Relaxed structures from a DFT study of these cases:
- an O vacancy near the interface of amorphous Al2O3 on amorphous InGaZnO4
- an O vacancy with added 2 H near the interface of amorphous Al2O3 on amorphous InGaZnO4

They can include metastable forms and reference structures, such as a clean host or a free molecule. Learned potentials proposed many of the starting structures, and made any amorphous part.

A periodic cell (Al52Ga20H2In20O157Zn20, charge +4), relaxed in r2SCAN:
271
Lattice="11 0 0 0 11 0 0 0 25.6374" pbc="T T T"
O 0.263 9.909 0.237
Ga 8.277 3.695 0.335
O 7.55 9.466 0.27
O 5.523 7.132 0.359
In 2.567 3.911 0.489
Zn 3.592 0.506 0.689
Zn 6.946 0.242 0.761
Ga 5.673 5.302 1.006
O 8.902 5.32 1.003
In 10.913 6.123 1.143
In 3.52 7.484 1.13
O 1.369 7.711 1.149
In 9.399 9.093 1.074
O 5.961 3.265 1.161
O 3.828 5.34 1.355
O 9.111 2.651 1.64
O 0.428 0.964 1.748
O 3.163 2.177 1.67
Zn 0.008 2.894 1.676
O 3.278 9.858 1.698
Zn 1.409 9.639 1.864
O 0.915 4.511 2.151
O 5.756 0.317 2.383
O 8.71 10.642 2.437
Ga 5.7 2.154 2.546
O 9.595 7.522 2.518
O 6.364 5.69 2.77
Zn 8.378 5.82 2.846
Ga 10.294 0.347 3.044
O 4.298 7.742 3.1
Ga 2.83 2.056 3.465
Zn 8.803 2.924 3.524
O 0.29 9.741 3.478
In 4.179 9.943 3.583
O 1.006 6.746 3.726
O 7.082 2.145 3.807
O 4.562 2.774 3.884
Zn 4.935 4.801 3.861
Ga 1.294 4.909 3.962
Ga 10.652 7.971 3.979
In 7.321 10.992 4.147
O 1.532 3.037 4.244
O 9.296 4.639 4.192
Zn 2.835 7.15 4.258
In 6.016 7.428 4.321
O 2.876 0.489 4.443
O 10.017 1.482 4.46
O 3.163 5.223 4.558
O 5.931 9.512 4.575
O 7.897 7.05 5.033
Zn 1.435 10.178 5.034
O 2.854 8.878 5.103
Ga 5.808 2.58 5.435
O 6.171 4.406 5.418
O 8.642 10.092 5.522
Zn 0.147 2.913 5.593
O 10.619 8.168 5.781
O 0.829 4.922 5.92
In 8.25 5.14 5.892
O 6.805 1.163 6.077
O 4.99 6.895 6.115
In 2.803 4.157 6.407
In 9.672 0.569 6.464
O 4.251 2.481 6.557
Zn 2.896 1.006 6.672
Zn 0.258 6.562 6.735
In 8.647 8.302 6.659
O 0.665 10.772 6.705
In 3.772 8.325 6.91
O 9.773 2.638 6.982
O 1.562 2.513 7.057
O 4.2 10.466 7.162
Zn 5.601 5.457 7.312
O 9.363 6.357 7.403
O 1.687 7.725 7.63
In 6.354 10.909 7.647
O 7.365 4.519 7.703
Ga 0.712 9.318 7.849
O 7.024 8.931 7.871
O 3.99 4.571 8.103
O 8.423 0.521 8.268
In 8.024 2.64 8.269
Ga 4.372 2.735 8.538
In 0.269 3.09 8.633
O 10.033 9.079 8.633
O 6.073 1.937 8.711
O 3.255 1.238 8.986
Zn 8.422 5.58 9.005
O 4.109 8.431 9.006
Ga 3.763 10.357 9.003
O 5.891 6.161 9.24
O 1.872 9.899 9.243
O 9.389 3.829 9.464
Zn 2.213 7.753 9.648
In 6.219 8.181 9.625
O 10.777 1.379 9.836
O 1.651 3.928 9.948
O 5.504 10.469 9.866
Zn 1.552 0.663 9.97
Ga 9.917 7.912 10.125
In 9.268 10.965 10.104
Ga 4.63 5.272 10.233
O 8.254 7.067 10.281
O 4.495 3.397 10.409
O 0.462 7.002 10.412
Zn 6.067 1.426 10.593
O 3.176 6.403 10.722
O 7.973 1.401 11.061
Ga 2.799 3.048 11.184
O 9.735 9.362 11.325
In 9.514 2.854 11.359
O 2.225 1.361 11.636
In 1.179 5.399 11.576
O 3.07 9.126 11.734
Zn 4.58 10.293 11.716
Ga 4.179 7.483 11.949
O 5.418 5.902 11.992
Zn 7.49 6.18 12.061
O 5.72 8.636 12.078
O 5.059 1.053 12.234
O 0.157 3.62 12.206
O 8.249 4.378 12.231
O 2.771 4.262 12.56
H 7.697 1.781 12.66
O 10.168 1.117 12.781
Ga 1.021 1.19 12.999
Ga 9.731 8.857 13.093
O 8.165 7.785 13.238
Zn 4.131 5.215 13.413
Ga 2.186 9.006 13.362
O 3.308 7.223 13.533
O 0.468 8.2 13.522
O 7.446 2.063 13.613
O 0.386 5.595 13.666
Ga 5.913 0.979 13.774
Ga 6.596 8.603 13.791
Al 7.991 3.879 13.866
O 1.564 10.698 13.939
Al 0.187 3.889 13.987
O 1.11 2.413 14.341
O 9.53 9.943 14.535
O 6.341 10.352 14.485
O 6.905 4.965 14.575
O 9.524 3.442 14.692
In 9.559 1.056 14.793
Al 0.526 6.906 14.76
O 3.105 9.145 15.099
O 5.825 7.611 15.248
O 4.166 5.658 15.365
Al 3.622 7.453 15.375
O 5.116 1.409 15.549
H 4.147 1.07 15.611
Al 5.892 5.704 15.742
O 1.964 6.702 15.716
Al 2.014 10.398 15.694
O 3.115 3.419 15.863
O 10.285 7.365 15.919
O 0.7 4.2 16.029
Al 9.882 9.129 16.049
Al 1.526 2.445 16.091
Al 2.431 5.033 16.124
O 8.078 0.401 16.197
Al 6.336 0.063 16.325
O 2.546 0.97 16.257
O 10.701 1.798 16.528
O 0.498 9.791 16.459
Al 9.97 3.541 16.589
O 8.279 8.509 16.607
Al 4.566 2.952 16.674
O 5.803 4.152 16.842
O 9.057 5.078 16.887
Al 8.931 6.818 16.94
Al 6.558 8.204 16.922
O 5.524 9.669 16.938
O 8.261 2.842 17.094
O 6.95 6.359 17.174
O 4.005 7.547 17.334
Al 7.453 4.335 17.445
Al 8.118 1.264 17.74
O 2.785 10.104 17.705
O 2.573 5.15 17.898
Al 4.201 9.178 17.974
O 6.448 0.836 18.062
O 4.223 2.062 18.097
O 1.614 2.526 18.061
Al 1.076 9.545 18.167
Al 2.702 0.993 18.265
O 10.389 3.475 18.477
Al 2.873 6.77 18.484
Al 10.958 1.746 18.631
O 1.508 7.866 18.587
Al 1.239 4.225 18.709
O 6.648 8.266 18.741
O 10.361 9.069 18.707
O 9.367 0.783 18.841
O 9.03 6.803 18.825
O 0.963 0.21 18.855
O 0.194 5.675 18.958
Al 7.214 6.61 19.119
O 7.638 4.733 19.177
Al 9.546 4.928 19.222
Al 10.855 7.393 19.277
Al 5.236 1.425 19.429
O 4.547 9.241 19.717
Al 9.489 10.228 19.701
O 3.5 0.681 19.932
Al 6.334 9.563 19.99
O 3.561 6.606 20.117
O 6.077 2.757 20.421
O 1.916 4.151 20.4
O 6.047 6.22 20.378
O 8.038 9.747 20.438
O 0.451 1.903 20.455
O 6.022 0.296 20.602
Al 0.897 0.181 20.756
O 1.866 9.648 20.76
Al 6.135 4.494 20.862
O 9.717 4.762 20.961
O 0.025 7.418 21.031
Al 3.583 10.156 20.98
Al 2.942 5.356 21.173
Al 4.934 7.407 21.211
O 10.33 10.472 21.181
Al 1.281 2.94 21.537
O 6.216 8.656 21.588
Al 6.735 1.583 21.744
O 4.399 4.449 21.698
Al 1.575 8.127 21.809
Al 0.026 5.752 21.867
O 3.525 8.417 22.018
O 1.804 6.261 22.178
Al 7.667 9.537 22.174
O 8.328 2.339 22.251
O 7.177 4.798 22.324
Al 8.877 4.189 22.449
O 1.051 0.396 22.542
O 2.666 2.403 22.54
O 0.394 3.96 22.639
O 3.943 10.937 22.661
Al 4.168 3.203 22.921
Al 10.605 10.233 22.942
O 7.08 0.062 22.954
O 5.053 6.676 23.024
O 5.617 2.191 23.079
O 9.751 5.903 23.137
O 9.098 9.043 23.072
Al 2.52 0.782 23.306
O 0.755 8.827 23.302
Al 6.498 5.812 23.626
Al 4.117 8.08 23.656
Al 5.418 10.959 23.698
Al 9.251 7.42 23.826
Al 8.75 1.724 23.881
O 10.045 0.547 24.209
O 9.335 3.519 24.239
O 7.513 7.189 24.155
O 5.362 9.229 24.24
Al 0.112 3.925 24.358
O 4.094 3.43 24.668
O 2.827 8.039 24.796
O 2.192 0.481 24.969
Al 5.754 2.655 25.022
O 6.56 4.633 24.982
Al 1.031 8.38 25.042
O 7.526 1.968 25.171
O 1.012 5.163 25.192
Al 6.533 8.281 25.176
O 5.24 0.827 25.26
O 10.249 7.645 25.267
O 0.665 2.58 25.363
Al 0.488 0.743 25.52

A periodic cell (Al52Ga20H2In20O157Zn20, charge +4), relaxed in r2SCAN:
271
Lattice="11 0 0 0 11 0 0 0 25.6374" pbc="T T T"
O 0.252 9.912 0.219
Ga 8.299 3.647 0.298
O 5.508 7.159 0.343
O 7.532 9.471 0.279
In 2.539 3.926 0.473
Zn 6.877 0.251 0.649
Zn 3.558 0.523 0.658
Ga 5.659 5.32 0.968
O 8.903 5.279 0.963
In 9.395 9.083 1.022
In 10.893 6.122 1.096
In 3.511 7.492 1.104
O 1.36 7.706 1.122
O 5.938 3.273 1.169
O 3.817 5.348 1.363
O 0.418 0.975 1.735
O 3.147 2.191 1.661
O 9.071 2.624 1.672
Zn 10.965 2.905 1.658
O 3.251 9.879 1.682
Zn 1.385 9.636 1.836
O 0.885 4.516 2.143
O 5.751 0.289 2.334
O 8.751 10.585 2.446
Ga 5.675 2.128 2.525
O 9.566 7.505 2.475
O 6.345 5.726 2.734
Zn 8.35 5.787 2.779
Ga 10.307 0.355 3.03
O 4.265 7.761 3.093
Ga 2.808 2.068 3.447
Zn 8.745 2.892 3.55
O 0.28 9.734 3.466
In 4.128 9.954 3.561
O 0.97 6.76 3.727
O 7.034 2.034 3.844
Zn 4.889 4.803 3.779
O 4.55 2.768 3.866
Ga 1.265 4.92 3.943
Ga 10.6 7.968 3.942
In 7.313 10.891 3.995
O 9.223 4.63 4.167
Zn 2.795 7.165 4.235
O 1.531 3.049 4.26
In 5.97 7.426 4.311
O 2.826 0.502 4.447
O 10.005 1.467 4.462
O 3.139 5.242 4.53
O 5.861 9.542 4.597
O 7.854 7.109 5.029
Zn 1.368 10.164 5.048
O 2.817 8.898 5.087
O 6.149 4.453 5.33
Ga 5.826 2.632 5.419
Zn 0.15 2.913 5.613
O 8.427 10.14 5.617
O 10.532 8.193 5.742
In 8.179 5.188 5.847
O 0.797 4.931 5.89
O 4.99 6.936 6.145
O 6.979 1.488 6.32
In 9.601 0.584 6.435
In 2.766 4.153 6.367
O 4.254 2.468 6.518
Zn 2.888 1.027 6.551
Zn 0.219 6.583 6.682
In 8.593 8.299 6.677
O 0.574 10.751 6.707
In 3.754 8.382 6.872
O 9.796 2.64 7.004
O 1.56 2.49 7.074
O 4.2 10.536 7.165
Zn 5.547 5.521 7.384
O 9.344 6.346 7.381
O 1.648 7.747 7.594
In 6.373 10.937 7.605
O 7.304 4.572 7.667
O 7.008 8.951 7.943
Ga 0.694 9.334 7.885
O 3.943 4.572 8.038
In 7.913 2.626 8.092
O 8.418 0.508 8.293
Ga 4.325 2.764 8.483
O 6.015 1.949 8.741
In 0.19 2.985 8.687
O 10.021 9.037 8.681
Zn 8.452 5.49 8.979
O 4.045 8.45 8.952
Ga 3.728 10.411 9.008
O 3.247 1.299 9.114
O 5.88 6.174 9.343
O 1.856 9.924 9.26
O 9.211 3.646 9.528
Zn 2.261 7.662 9.57
In 6.094 8.227 9.65
O 10.743 1.304 9.934
O 1.608 3.88 9.926
O 5.414 10.473 9.897
In 9.297 10.813 10.015
Zn 1.533 0.628 10.091
Ga 9.954 7.828 10.164
O 8.375 6.883 10.323
O 4.512 3.41 10.401
Ga 4.729 5.266 10.443
O 0.542 6.983 10.389
Zn 5.824 1.503 10.549
O 3.246 6.426 10.764
Ga 2.801 3.012 11.108
O 7.891 1.022 11.201
O 9.774 9.294 11.352
In 9.327 2.699 11.464
In 1.186 5.371 11.54
O 2.236 1.372 11.721
O 3.151 9.185 11.842
Zn 4.622 10.371 11.835
O 5.788 8.554 11.931
Zn 7.614 6.015 11.987
Ga 4.184 7.499 12.015
O 10.928 3.748 12.11
O 5.444 5.85 12.167
O 5.317 1.057 12.353
O 2.756 4.241 12.471
O 8.017 4.182 12.454
Ga 7.059 0.757 12.856
O 10.199 1.181 12.901
Ga 1.047 1.253 13.116
Ga 9.819 8.805 13.122
O 8.331 7.611 13.176
Ga 2.199 9.087 13.418
Zn 3.974 5.199 13.495
O 3.325 7.203 13.588
O 0.545 8.179 13.556
Ga 6.763 8.459 13.579
O 0.553 5.56 13.716
Al 0.07 3.909 13.855
O 6.704 10.281 14.008
O 1.576 10.757 14.018
O 7.712 1.917 14.071
Al 7.959 3.678 14.129
O 1.113 2.595 14.36
H 5.035 1.484 14.482
O 9.566 9.893 14.558
O 9.599 3.622 14.825
Al 0.61 6.878 14.795
In 9.519 1.016 14.927
O 6.021 7.622 15.096
O 3.13 9.176 15.103
O 6.987 4.596 15.235
O 5.292 1.387 15.417
O 4.251 5.697 15.416
Al 3.591 7.482 15.416
Al 5.959 5.901 15.652
Al 6.414 10.957 15.665
O 2.017 6.686 15.789
Al 2.082 10.459 15.775
O 3.122 3.437 15.853
O 10.371 7.31 15.951
Al 1.471 2.514 16.147
Al 9.95 9.084 16.081
Al 2.497 5.032 16.241
O 8.004 0.24 16.319
O 2.462 1.063 16.327
O 0.775 4.248 16.443
O 10.692 1.829 16.52
Al 4.409 2.515 16.538
O 0.543 9.779 16.456
O 8.353 8.403 16.568
O 5.609 9.748 16.646
Al 9.942 3.526 16.686
Al 6.637 8.282 16.879
O 9.006 5.043 17.035
Al 9.039 6.782 17
O 8.118 2.733 17.157
O 5.513 3.903 17.214
O 6.78 6.364 17.203
Al 7.329 4.287 17.328
O 4.07 7.669 17.287
O 2.803 10.128 17.65
Al 4.332 9.346 17.847
Al 7.945 1.126 17.858
H 4.943 4.279 17.902
O 2.719 5.215 17.99
O 4.284 1.757 18.068
O 1.615 2.536 18.153
Al 1.097 9.542 18.17
Al 2.642 0.982 18.313
O 10.309 3.435 18.534
Al 2.965 6.886 18.489
O 6.511 0.466 18.647
Al 1.191 4.294 18.571
O 1.526 7.873 18.584
Al 10.935 1.754 18.709
O 6.652 8.399 18.671
O 10.349 9.049 18.657
O 9.386 0.765 18.794
O 0.1 5.704 18.813
O 0.956 0.195 18.858
O 8.957 6.83 18.85
O 7.506 4.736 19.141
Al 7.148 6.695 19.068
Al 9.451 4.926 19.174
Al 10.862 7.393 19.259
Al 5.149 1.37 19.586
O 4.578 9.478 19.591
Al 9.522 10.242 19.682
Al 6.367 9.862 19.843
O 3.329 0.787 20.064
O 3.608 6.711 20.125
O 6.037 2.77 20.423
O 1.828 4.261 20.354
O 6.063 6.288 20.375
O 0.434 1.883 20.494
O 8.027 9.988 20.458
Al 0.975 0.178 20.767
Al 6.222 4.534 20.758
O 1.925 9.64 20.753
O 9.692 4.795 20.917
O 5.757 0.332 20.967
O 0.053 7.405 20.997
Al 3.648 10.218 21.01
Al 2.949 5.411 21.112
O 10.41 10.406 21.14
Al 5.002 7.467 21.235
Al 1.274 3 21.479
O 6.242 8.745 21.499
O 4.391 4.492 21.646
Al 6.686 1.677 21.783
Al 0.04 5.752 21.832
Al 1.604 8.139 21.781
O 3.593 8.475 22.002
Al 7.642 9.621 22.146
O 8.309 2.363 22.216
O 1.833 6.291 22.17
O 7.19 4.813 22.286
Al 8.893 4.191 22.42
O 2.631 2.464 22.534
O 1.04 0.383 22.562
O 0.353 3.973 22.607
O 3.878 10.956 22.754
Al 4.137 3.278 22.898
Al 10.609 10.223 22.909
O 5.089 6.727 23.024
O 9.074 9.055 23.027
O 7.171 0.154 23.072
O 5.595 2.27 23.112
O 9.767 5.912 23.113
Al 2.482 0.847 23.322
O 0.747 8.808 23.277
Al 6.511 5.813 23.592
Al 4.137 8.132 23.644
Al 5.409 0.009 23.666
Al 8.643 1.62 23.818
Al 9.252 7.433 23.773
O 10.009 0.528 24.193
O 9.301 3.507 24.214
O 7.529 7.175 24.163
O 5.402 9.27 24.211
Al 0.071 3.928 24.327
O 4.048 3.475 24.66
O 2.839 8.079 24.782
O 2.147 0.538 24.983
Al 5.72 2.712 25.011
O 6.51 4.635 24.956
Al 1.031 8.384 25.009
Al 6.54 8.285 25.146
O 5.205 0.865 25.243
O 7.498 1.981 25.172
O 0.994 5.159 25.166
O 10.242 7.65 25.232
O 0.604 2.598 25.363
Al 0.439 0.757 25.494

A periodic cell (Al52Ga20H2In20O157Zn20, charge +4), relaxed in r2SCAN:
271
Lattice="11 0 0 0 11 0 0 0 25.6374" pbc="T T T"
O 0.262 9.898 0.209
Ga 8.275 3.702 0.305
O 7.536 9.454 0.262
O 5.522 7.112 0.368
In 2.56 3.903 0.46
Zn 6.973 0.256 0.73
Zn 3.597 0.504 0.679
Ga 5.665 5.281 1
O 8.887 5.312 1.029
In 9.393 9.084 1.043
O 5.933 3.26 1.135
In 10.896 6.111 1.15
In 3.508 7.458 1.12
O 1.356 7.701 1.152
O 3.817 5.321 1.352
O 9.114 2.643 1.6
Zn 0.008 2.889 1.638
O 0.435 0.959 1.719
O 3.154 2.176 1.657
O 3.275 9.857 1.688
Zn 1.404 9.643 1.832
O 0.906 4.497 2.157
O 5.759 0.311 2.37
O 8.701 10.663 2.372
Ga 5.698 2.154 2.523
O 9.577 7.529 2.512
O 6.349 5.66 2.776
Zn 8.371 5.822 2.878
Ga 10.281 0.351 2.997
O 4.276 7.72 3.088
Ga 2.82 2.056 3.443
O 0.278 9.744 3.449
Zn 8.803 2.94 3.472
In 4.179 9.923 3.559
O 0.98 6.731 3.729
O 7.089 2.17 3.765
O 4.556 2.766 3.869
Zn 4.92 4.783 3.858
Ga 1.288 4.897 3.961
Ga 10.639 7.98 3.959
In 7.289 10.967 4.07
O 9.308 4.62 4.212
Zn 2.807 7.146 4.229
O 1.554 3.035 4.275
In 5.993 7.383 4.31
O 2.876 0.488 4.432
O 10.036 1.503 4.409
O 3.159 5.228 4.565
O 5.922 9.463 4.55
O 7.882 6.979 5.002
Zn 1.423 10.173 4.993
O 2.844 8.876 5.078
Ga 5.797 2.559 5.403
O 6.159 4.384 5.444
O 8.668 10.052 5.383
Zn 0.139 2.932 5.603
O 10.609 8.16 5.767
O 6.689 1.048 5.928
O 0.831 4.911 5.932
In 8.242 5.073 5.916
O 5.008 6.886 6.143
In 9.664 0.565 6.335
In 2.805 4.147 6.406
Zn 2.894 1 6.561
O 4.245 2.471 6.551
In 8.616 8.282 6.569
Zn 0.239 6.553 6.713
O 0.652 10.764 6.665
In 3.76 8.325 6.875
O 9.77 2.626 6.99
O 1.581 2.485 7.061
O 4.144 10.485 7.168
Zn 5.619 5.425 7.329
O 9.346 6.35 7.383
O 1.682 7.723 7.6
In 6.323 10.888 7.56
O 7.378 4.448 7.75
O 7.023 8.919 7.815
Ga 0.727 9.32 7.809
O 8.42 0.448 8.058
O 3.993 4.556 8.111
In 8.063 2.566 8.406
Ga 4.398 2.712 8.517
O 6.066 1.857 8.643
In 0.272 3.041 8.627
O 10.05 9.057 8.617
Zn 8.488 5.524 8.995
O 4.083 8.432 8.965
Ga 3.756 10.371 9.02
O 3.3 1.255 9.136
O 1.863 9.889 9.242
O 5.9 6.172 9.273
O 9.427 3.796 9.535
Zn 2.232 7.747 9.607
In 6.169 8.209 9.558
O 10.8 1.308 9.824
In 9.316 10.82 9.834
O 5.517 10.405 9.861
O 1.654 3.848 9.964
Zn 1.57 0.611 10.064
Ga 9.948 7.878 10.117
Ga 4.628 5.287 10.251
O 8.296 7.03 10.258
O 4.587 3.414 10.392
O 0.501 6.988 10.361
Zn 6.114 1.327 10.545
O 8.06 1.4 10.581
O 3.2 6.441 10.738
Ga 2.898 2.977 11.11
O 9.759 9.358 11.275
In 9.567 2.561 11.369
In 1.211 5.378 11.496
O 2.234 1.369 11.698
O 3.164 9.185 11.798
Zn 4.703 10.321 11.811
Zn 7.413 6.455 11.983
Ga 4.208 7.503 11.995
O 10.771 3.942 12.138
H 6.95 4.168 12.098
O 5.404 5.881 12.056
O 5.798 8.591 12.068
O 5.258 1.075 12.249
O 7.811 4.464 12.436
O 2.763 4.217 12.451
O 10.273 1.156 12.83
Ga 1.109 1.24 13.131
Ga 9.802 8.892 13.054
O 8.235 7.801 13.221
Ga 2.221 9.078 13.391
Zn 3.926 5.234 13.463
O 0.522 8.22 13.499
O 3.319 7.229 13.571
O 0.699 5.604 13.718
Ga 6.156 1.113 13.803
O 7.708 2.085 13.832
Ga 6.704 8.698 13.784
Al 0.124 3.986 13.855
O 1.587 10.738 14.01
Al 7.978 3.8 14.125
O 1.126 2.626 14.308
O 6.475 10.391 14.434
O 9.528 9.951 14.489
O 9.609 3.753 14.741
In 9.426 1.06 14.789
Al 0.61 6.949 14.773
O 3.095 9.163 15.121
O 6.985 4.683 15.216
O 5.936 7.652 15.194
O 4.206 5.689 15.383
Al 3.579 7.484 15.421
O 5.466 1.502 15.515
Al 5.896 5.913 15.7
O 3.099 3.428 15.841
O 1.991 6.711 15.807
Al 2.035 10.438 15.773
O 10.334 7.401 15.887
Al 9.86 9.182 16.032
Al 1.447 2.5 16.113
Al 2.462 5.029 16.209
Al 6.365 0.132 16.316
O 8.169 0.252 16.337
O 2.393 1.032 16.336
O 10.643 1.865 16.398
O 0.755 4.25 16.386
Al 4.471 2.591 16.49
O 0.479 9.803 16.464
Al 9.962 3.578 16.622
O 8.307 8.441 16.6
Al 6.592 8.249 16.947
O 5.549 9.7 16.892
O 8.205 2.855 16.996
O 9.059 5.122 16.996
Al 9.075 6.852 17.003
O 5.542 3.991 17.178
O 6.77 6.346 17.231
Al 7.372 4.378 17.271
O 4.02 7.601 17.323
O 2.756 10.109 17.68
Al 8.133 1.3 17.766
H 4.998 4.306 17.915
Al 4.22 9.247 17.94
O 2.681 5.177 17.969
O 6.477 0.841 18.117
O 4.178 1.915 18.052
O 1.555 2.524 18.149
Al 1.042 9.549 18.172
Al 2.625 0.993 18.284
O 10.297 3.441 18.512
Al 2.893 6.831 18.496
Al 1.188 4.276 18.583
O 1.494 7.877 18.598
O 6.657 8.304 18.747
O 10.332 9.064 18.711
Al 10.945 1.78 18.78
O 0.925 0.199 18.892
O 9.369 0.831 18.892
O 0.124 5.699 18.855
O 8.981 6.832 18.864
O 7.556 4.724 19.108
Al 7.168 6.611 19.094
Al 9.468 4.926 19.172
Al 10.841 7.396 19.293
Al 5.212 1.411 19.416
O 4.541 9.301 19.681
Al 9.489 10.251 19.71
O 3.409 0.704 19.986
Al 6.324 9.595 19.988
O 3.566 6.656 20.128
O 6.046 2.753 20.406
O 1.835 4.214 20.357
O 6.036 6.229 20.38
O 8.021 9.818 20.45
O 0.43 1.876 20.544
O 5.954 0.3 20.638
Al 0.924 0.154 20.79
Al 6.16 4.492 20.812
O 1.875 9.615 20.769
O 9.692 4.775 20.923
O 0.032 7.396 21.031
Al 3.584 10.169 20.984
Al 2.924 5.368 21.127
Al 4.942 7.399 21.24
O 10.346 10.441 21.19
Al 1.288 2.984 21.511
O 4.379 4.456 21.648
O 6.216 8.663 21.58
Al 6.705 1.592 21.738
Al 0.024 5.736 21.846
Al 1.585 8.108 21.812
O 3.544 8.421 22.031
O 8.315 2.333 22.232
O 1.812 6.255 22.18
Al 7.661 9.551 22.173
O 7.175 4.791 22.299
Al 8.876 4.181 22.414
O 2.649 2.419 22.53
O 1.068 0.334 22.578
O 0.374 3.97 22.622
O 3.945 10.943 22.677
Al 4.159 3.228 22.891
Al 10.607 10.207 22.947
O 7.069 0.068 22.968
O 5.059 6.664 23.035
O 5.615 2.232 23.072
O 9.748 5.891 23.124
O 9.085 9.036 23.074
Al 2.526 0.797 23.307
O 0.738 8.781 23.301
Al 6.509 5.795 23.611
Al 4.112 8.062 23.664
Al 5.411 10.929 23.706
Al 9.25 7.408 23.81
Al 8.735 1.712 23.86
O 10.034 0.54 24.2
O 9.323 3.514 24.222
O 7.515 7.171 24.155
Al 0.096 3.933 24.34
O 5.354 9.208 24.252
O 4.085 3.448 24.645
O 2.818 8.014 24.798
O 2.199 0.498 24.972
Al 5.746 2.655 24.99
O 6.574 4.621 24.972
Al 1.021 8.35 25.035
O 5.237 0.827 25.248
O 7.519 1.962 25.159
O 0.994 5.163 25.194
Al 6.53 8.257 25.176
O 0.661 2.583 25.335
O 10.237 7.625 25.265
Al 0.486 0.74 25.489
